Relaxed structures from a DFT study of gaseous RhMe(CO)2; name: dicarbonyl(methyl)rhodium

They can include metastable forms and fragments. An ion may have rearranged or come apart. Learned potentials proposed many of the starting structures.

The neutral form of RhMe(CO)2 (3 C, 3 H, 2 O and 1 Rh atoms, singlet), relaxed in ωB97X-D3(BJ):
9
pbc="F F F"
Rh -0.662 0.183 0.072
C 0.492 -0.647 -1.397
H -0.272 -0.758 -2.189
H 1.296 -0.017 -1.783
H 0.899 -1.635 -1.172
C -1.846 0.965 1.402
O -2.485 1.425 2.22
C 0.818 0.231 1.103
O 1.76 0.254 1.744

The cation of RhMe(CO)2 (3 C, 3 H, 2 O and 1 Rh atoms, charge +1, doublet), relaxed in ωB97X-D3(BJ):
9
pbc="F F F"
Rh -0.741 -0.363 0.674
C 0.678 0.32 -0.615
H 1.541 0.636 -0.029
H 0.961 -0.458 -1.319
H 0.222 1.167 -1.133
C -0.407 1.288 1.769
O -0.193 2.217 2.353
C -0.978 -1.963 -0.509
O -1.083 -2.842 -1.192

The anion of RhMe(CO)2 (3 C, 3 H, 2 O and 1 Rh atoms, charge -1, doublet), relaxed in ωB97X-D3(BJ):
9
pbc="F F F"
Rh -0.526 0.109 0.263
C 0.323 -0.581 -1.596
H -0.448 -0.706 -2.372
H 1.081 0.105 -1.996
H 0.812 -1.557 -1.465
C -1.755 0.602 1.579
O -2.41 0.935 2.479
C 1.008 0.43 1.213
O 1.915 0.663 1.895
